Relaxed structures: Fm-3m Ag(111) on C2/c Lu2SiO5(11-1)

20 cells of Ag(111) on 2 of Lu2SiO5(11-1), with [2-31] along [1-10]; the film is strained by +3.0% and −2.4% in the plane and −0.1% along its normal. The learned potential PET-MAD placed the film on the substrate, for up to three pairs of terminations. DFT then relaxed up to 6 Å on each side of the interface, with the rest of the substrate held and the rest of the film rigid, and the same atoms of each slab alone.

The interface (Ag100Lu64O160Si32), relaxed in r2SCAN+rVV10:
356
Lattice="7.7949 0 0 -0.3362 18.6255 0 0 0 46.08" pbc="T T F"
O 3.351 8.347 6.561
O 3.183 17.66 6.561
O 0.935 3.575 6.717
O 0.766 12.887 6.717
Lu 3.955 6.334 6.93
Lu 3.787 15.647 6.93
O 0.487 0.863 7.265
O 5.238 4.662 7.335
O 0.319 10.176 7.265
O 5.07 13.974 7.335
O 2.917 1.814 7.42
Lu 1.32 8.329 7.408
O 2.749 11.126 7.42
Lu 1.152 17.641 7.408
Si 1.365 2.218 7.475
Si 1.197 11.531 7.475
O 2.158 6.203 7.859
O 1.99 15.516 7.859
Lu 4.29 0.449 8.098
Lu 4.122 9.761 8.098
Lu 0.434 4.937 8.225
O 7.358 7.1 8.157
Lu 0.266 14.249 8.225
O 7.19 16.413 8.157
O 5.321 2.286 8.744
Si 5.157 3.9 8.748
O 4.708 7.141 8.707
O 5.153 11.598 8.744
Si 4.989 13.213 8.748
O 4.54 16.454 8.707
O 1.047 2.714 9.075
O 0.879 12.027 9.075
Si 6.204 7.616 9.192
O 2.409 8.711 9.182
Si 6.036 16.929 9.192
O 2.24 18.023 9.182
O 6.014 9.218 9.277
O 5.846 18.531 9.277
O 6.543 4.283 9.599
O 3.869 4.375 9.647
O 6.375 13.596 9.599
O 3.701 13.687 9.647
Lu 7.049 1.829 10.052
Lu 3.077 6.433 10.097
Lu 6.881 11.141 10.052
Lu 2.909 15.745 10.097
O 1.301 5.29 10.286
O 1.133 14.603 10.286
O 6.37 7.039 10.701
Si 2.051 9.252 10.691
O 6.202 16.352 10.701
Si 1.883 18.565 10.691
Lu 2.283 3.304 10.783
Lu 2.115 12.617 10.783
O 0.656 0.202 10.903
O 3.123 1.267 10.892
O 0.488 9.514 10.903
O 2.954 10.58 10.892
Lu 7.297 5.178 11.442
Lu 7.129 14.491 11.442
O 2.678 8.057 11.586
O 2.51 17.37 11.586
O 0.356 3.135 11.738
O 0.188 12.448 11.738
O 6.133 1.327 11.978
O 5.965 10.64 11.978
O 3.627 5.735 12.158
O 3.459 15.048 12.158
Lu 6.776 8.572 12.253
Lu 6.607 17.884 12.253
Lu 4.197 1.124 12.835
O 3.398 3.175 12.772
O 5.827 4.277 12.811
Lu 4.029 10.437 12.835
O 3.23 12.488 12.772
O 5.659 13.589 12.811
O 0.074 6.772 12.897
O -0.094 16.085 12.897
Si 4.251 4.528 13.049
Si 4.083 13.841 13.049
O 4.987 8.494 13.401
O 4.818 17.807 13.401
Lu 7.171 2.655 13.573
Lu 3.224 7.341 13.642
Lu 7.003 11.968 13.573
Lu 3.056 16.654 13.642
O 2.568 0.094 13.907
O 2.4 9.407 13.907
O 7.661 0.177 14.115
O 7.493 9.49 14.115
O 0.272 4.577 14.356
Si 0.128 6.194 14.414
O 0.103 13.89 14.356
Si -0.04 15.507 14.414
O 5.318 1.778 14.608
O 3.912 5.032 14.575
O 5.15 11.091 14.608
O 3.744 14.345 14.575
Si 1.307 0.616 14.769
O 1.164 2.233 14.827
Si 1.139 9.928 14.769
O 0.996 11.546 14.827
O 1.569 6.633 15.068
O 1.401 15.946 15.068
O 6.662 6.716 15.276
O 6.494 16.029 15.276
Lu 5.838 8.781 15.541
Lu 5.669 18.094 15.541
Lu 2.059 4.154 15.609
Lu 1.891 13.467 15.609
O 4.075 7.629 15.782
O 3.907 16.942 15.782
Si 4.979 2.282 16.134
Si 4.811 11.594 16.134
O 1.362 0.038 16.285
Lu 5.033 5.686 16.347
O 1.194 9.351 16.285
Lu 4.865 14.999 16.347
O 3.403 2.534 16.372
O 5.832 3.635 16.411
O 3.235 11.846 16.372
O 5.664 12.948 16.411
Lu 2.286 7.551 16.93
Lu 2.118 16.864 16.93
O 5.603 1.075 17.025
O 5.435 10.387 17.025
O 3.097 5.482 17.205
O 2.929 14.795 17.205
O 1.102 3.691 17.443
O 0.934 13.003 17.443
O 6.391 8.098 17.623
O 6.223 17.411 17.623
Lu 1.913 1.622 17.718
Lu 1.744 10.935 17.718
O 6.162 5.538 18.236
O 5.994 14.851 18.236
Lu 6.961 3.487 18.3
O 0.796 6.64 18.276
Lu 6.793 12.8 18.3
O 0.627 15.952 18.276
O 2.837 9.135 18.362
O 2.669 18.448 18.362
Si 7.014 6.891 18.514
Si 6.846 16.204 18.514
O 0.123 1.544 18.866
O -0.045 10.857 18.866
Lu 2.14 5.019 19.038
Lu 1.972 14.331 19.038
Lu 6.156 0.392 19.106
Lu 5.988 9.704 19.106
O 5.332 2.457 19.372
O 5.163 11.77 19.372
O 2.63 2.54 19.58
O 2.462 11.853 19.58
O 3.035 6.94 19.821
O 2.867 16.253 19.821
Si 2.892 8.557 19.879
Si 2.724 17.87 19.879
O 6.676 7.395 20.04
O 6.508 16.708 20.04
O 0.287 4.141 20.072
O 0.119 13.454 20.072
Si 4.071 2.979 20.234
Si 3.903 12.291 20.234
O 3.927 4.596 20.291
O 3.759 13.909 20.291
O 4.333 8.996 20.532
O 4.165 18.309 20.532
O 1.631 9.079 20.74
O 1.463 18.392 20.74
Lu 0.974 1.832 21.006
Lu 0.806 11.145 21.006
Lu 4.822 6.518 21.074
Lu 4.654 15.83 21.074
O 7.007 0.679 21.246
O 6.839 9.992 21.246
Si -0.052 4.645 21.598
Si -0.22 13.957 21.598
O 4.125 2.401 21.75
O 6.167 4.897 21.837
Lu 0.002 8.049 21.812
O 3.957 11.714 21.75
O 5.999 14.209 21.837
Lu -0.166 17.362 21.812
O 0.801 5.998 21.876
O 0.633 15.311 21.876
Lu 5.218 0.601 22.395
Lu 5.05 9.914 22.395
O 0.571 3.438 22.489
O 0.403 12.751 22.489
O 5.869 7.838 22.674
O 5.704 17.154 22.665
O 3.854 6.043 22.901
O 3.665 15.363 22.892
O 1.387 10.457 23.049
O 1.537 1.139 23.055
Lu 4.499 13.314 23.146
Lu 4.688 3.998 23.168
O 3.568 8.959 23.715
O 3.386 18.252 23.673
Lu 1.925 5.866 23.794
O 1.096 7.92 23.756
Lu 1.744 15.191 23.822
O 0.887 17.248 23.795
O 5.591 2.134 23.895
Si 2.009 9.255 23.942
O 5.444 11.473 23.873
Si 1.841 18.569 23.943
O 2.903 3.915 24.342
O 2.725 13.248 24.345
Lu 1.143 2.754 24.539
Lu 4.938 7.356 24.547
Lu 0.975 12.064 24.541
Lu 4.758 16.641 24.509
O 0.335 4.813 24.913
O 0.158 14.123 24.945
O 5.428 4.904 25.017
O 5.243 14.225 24.968
O 5.855 9.281 25.289
Si 5.79 1.57 25.403
Si 5.646 10.888 25.372
O 5.604 18.578 25.376
O 1.891 0.493 25.46
O 3.102 6.453 25.537
O 1.675 9.804 25.452
O 2.937 15.863 25.534
O 7.289 2.051 25.848
Si 6.847 5.286 25.812
O 6.699 6.905 25.823
Si 6.641 14.591 25.805
O 6.474 16.207 25.809
O 7.125 11.385 25.86
Lu 3.604 13.513 26.349
Lu -0.202 18 26.349
O 4.618 2.14 26.392
Lu 3.734 4.248 26.357
Lu -0.043 8.729 26.407
O 4.447 11.413 26.353
O 2.005 3.024 26.735
O 1.857 12.316 26.722
Si 2.855 7.042 27.085
Si 2.569 16.291 27.111
O 6.795 4.547 27.241
O 3.721 8.406 27.198
O 6.503 13.821 27.216
O 0.979 16.501 27.243
Lu 2.921 1.012 27.297
O 1.296 7.371 27.322
Lu 2.757 10.296 27.268
O 3.326 17.677 27.49
Lu 0.187 2.84 27.695
Lu 0.028 12.196 27.695
O 3.164 14.96 27.849
O 0.808 0.744 27.877
O 3.419 5.738 27.91
O 0.64 10.124 27.906
Ag 0.392 15.905 29.926
Ag 0.275 0.09 30.036
Ag 2.076 4.685 30.021
Ag 7.131 5.614 29.963
Ag 4.405 6.542 30.006
Ag 1.574 7.497 30.007
Ag 5.943 14.005 30.007
Ag 5.334 1.011 30.072
Ag 4.896 3.736 30.087
Ag 6.652 8.414 30.097
Ag 3.975 9.351 30.07
Ag 1.239 10.315 30.137
Ag 3.554 12.104 30.052
Ag 3.168 14.907 30.103
Ag 5.473 16.833 30.053
Ag 2.75 17.786 30.072
Ag 2.629 1.975 30.175
Ag 6.232 11.208 30.174
Ag 0.864 13.135 30.297
Ag 7.621 2.886 30.428
Ag 1.882 0.383 32.415
Ag 3.719 5.058 32.388
Ag 0.961 5.975 32.375
Ag 5.993 6.9 32.38
Ag 3.247 7.825 32.369
Ag 0.532 8.762 32.412
Ag 2.846 10.63 32.437
Ag 5.177 12.529 32.435
Ag 4.747 15.301 32.39
Ag 1.987 16.22 32.36
Ag 7.069 17.158 32.359
Ag 4.293 18.076 32.426
Ag 6.929 1.269 32.49
Ag 4.228 2.251 32.478
Ag 1.509 3.207 32.519
Ag 6.437 4.159 32.504
Ag 5.583 9.693 32.464
Ag 0.102 11.547 32.476
Ag 2.488 13.451 32.48
Ag 7.472 14.402 32.45
Ag 3.501 0.728 34.771
Ag 0.756 1.659 34.771
Ag 5.806 2.59 34.771
Ag 3.061 3.521 34.771
Ag 0.315 4.453 34.771
Ag 5.365 5.384 34.771
Ag 2.62 6.315 34.771
Ag -0.125 7.246 34.771
Ag 4.925 8.178 34.771
Ag 2.18 9.109 34.771
Ag 7.23 10.04 34.771
Ag 4.485 10.972 34.771
Ag 1.74 11.903 34.771
Ag 6.79 12.834 34.771
Ag 4.045 13.765 34.771
Ag 1.3 14.697 34.771
Ag 6.35 15.628 34.771
Ag 3.605 16.559 34.771
Ag 0.86 17.491 34.771
Ag 5.91 18.422 34.771
Ag 0.075 0.134 37.105
Ag 5.125 1.066 37.105
Ag 2.38 1.997 37.105
Ag 7.43 2.928 37.105
Ag 4.685 3.86 37.105
Ag 1.94 4.791 37.105
Ag 6.99 5.722 37.105
Ag 4.245 6.653 37.105
Ag 1.5 7.585 37.105
Ag 6.55 8.516 37.105
Ag 3.805 9.447 37.105
Ag 1.06 10.378 37.105
Ag 6.11 11.31 37.105
Ag 3.365 12.241 37.105
Ag 0.62 13.172 37.105
Ag 5.669 14.104 37.105
Ag 2.924 15.035 37.105
Ag 0.179 15.966 37.105
Ag 5.229 16.897 37.105
Ag 2.484 17.829 37.105
Ag 1.701 0.464 39.459
Ag 6.751 1.395 39.459
Ag 4.006 2.327 39.459
Ag 1.261 3.258 39.459
Ag 6.31 4.189 39.459
Ag 3.565 5.12 39.459
Ag 0.82 6.052 39.459
Ag 5.87 6.983 39.459
Ag 3.125 7.914 39.459
Ag 0.38 8.846 39.459
Ag 5.43 9.777 39.459
Ag 2.685 10.708 39.459
Ag -0.06 11.639 39.459
Ag 4.99 12.571 39.459
Ag 2.245 13.502 39.459
Ag 7.295 14.433 39.459
Ag 4.55 15.364 39.459
Ag 1.805 16.296 39.459
Ag 6.855 17.227 39.459
Ag 4.11 18.158 39.459

The strained slab of Fm-3m Ag(111) alone (Ag100), relaxed in r2SCAN+rVV10:
100
Lattice="7.7949 0 0 -0.3362 18.6255 0 0 0 22.4" pbc="T T F"
Ag 0.231 0.079 6.512
Ag 5.282 1.009 6.511
Ag 2.536 1.94 6.511
Ag 7.586 2.873 6.511
Ag 4.841 3.803 6.513
Ag 2.097 4.734 6.511
Ag 7.147 5.666 6.511
Ag 4.401 6.597 6.511
Ag 1.655 7.528 6.512
Ag 6.706 8.459 6.512
Ag 3.961 9.39 6.512
Ag 1.215 10.321 6.511
Ag 6.266 11.253 6.511
Ag 3.521 12.184 6.511
Ag 0.776 13.114 6.513
Ag 5.827 14.048 6.512
Ag 3.081 14.979 6.512
Ag 0.336 15.91 6.512
Ag 5.386 16.841 6.512
Ag 2.64 17.772 6.511
Ag 1.862 0.408 8.864
Ag 6.911 1.34 8.864
Ag 4.166 2.271 8.863
Ag 1.422 3.202 8.864
Ag 6.471 4.133 8.864
Ag 3.727 5.065 8.865
Ag 0.982 5.995 8.865
Ag 6.033 6.926 8.864
Ag 3.286 7.858 8.864
Ag 0.541 8.79 8.864
Ag 5.591 9.721 8.864
Ag 2.846 10.652 8.864
Ag 0.101 11.582 8.864
Ag 5.15 12.515 8.864
Ag 2.406 13.446 8.864
Ag 7.456 14.377 8.865
Ag 4.711 15.31 8.864
Ag 1.965 16.24 8.864
Ag 7.016 17.171 8.864
Ag 4.27 18.104 8.864
Ag 3.484 0.745 11.202
Ag 0.739 1.677 11.202
Ag 5.789 2.608 11.202
Ag 3.044 3.539 11.202
Ag 0.299 4.471 11.202
Ag 5.349 5.402 11.202
Ag 2.604 6.333 11.202
Ag 7.653 7.264 11.202
Ag 4.908 8.196 11.202
Ag 2.163 9.127 11.202
Ag 7.213 10.058 11.202
Ag 4.468 10.989 11.202
Ag 1.723 11.921 11.202
Ag 6.773 12.852 11.202
Ag 4.028 13.783 11.202
Ag 1.283 14.714 11.202
Ag 6.333 15.646 11.202
Ag 3.588 16.577 11.202
Ag 0.843 17.508 11.202
Ag 5.893 18.44 11.202
Ag 0.059 0.152 13.536
Ag 5.108 1.084 13.536
Ag 2.363 2.015 13.536
Ag 7.413 2.946 13.536
Ag 4.668 3.877 13.536
Ag 1.923 4.809 13.536
Ag 6.973 5.74 13.536
Ag 4.228 6.671 13.536
Ag 1.483 7.602 13.536
Ag 6.533 8.534 13.536
Ag 3.788 9.465 13.536
Ag 1.043 10.396 13.536
Ag 6.093 11.328 13.536
Ag 3.348 12.259 13.536
Ag 0.603 13.19 13.536
Ag 5.653 14.121 13.536
Ag 2.908 15.053 13.536
Ag 0.163 15.984 13.536
Ag 5.212 16.915 13.536
Ag 2.467 17.846 13.536
Ag 1.684 0.482 15.889
Ag 6.734 1.413 15.889
Ag 3.989 2.345 15.889
Ag 1.244 3.276 15.889
Ag 6.294 4.207 15.889
Ag 3.549 5.138 15.889
Ag 0.804 6.07 15.889
Ag 5.854 7.001 15.889
Ag 3.108 7.932 15.889
Ag 0.363 8.864 15.889
Ag 5.413 9.795 15.889
Ag 2.668 10.726 15.889
Ag -0.077 11.657 15.889
Ag 4.973 12.589 15.889
Ag 2.228 13.52 15.889
Ag 7.278 14.451 15.889
Ag 4.533 15.382 15.889
Ag 1.788 16.314 15.889
Ag 6.838 17.245 15.889
Ag 4.093 18.176 15.889
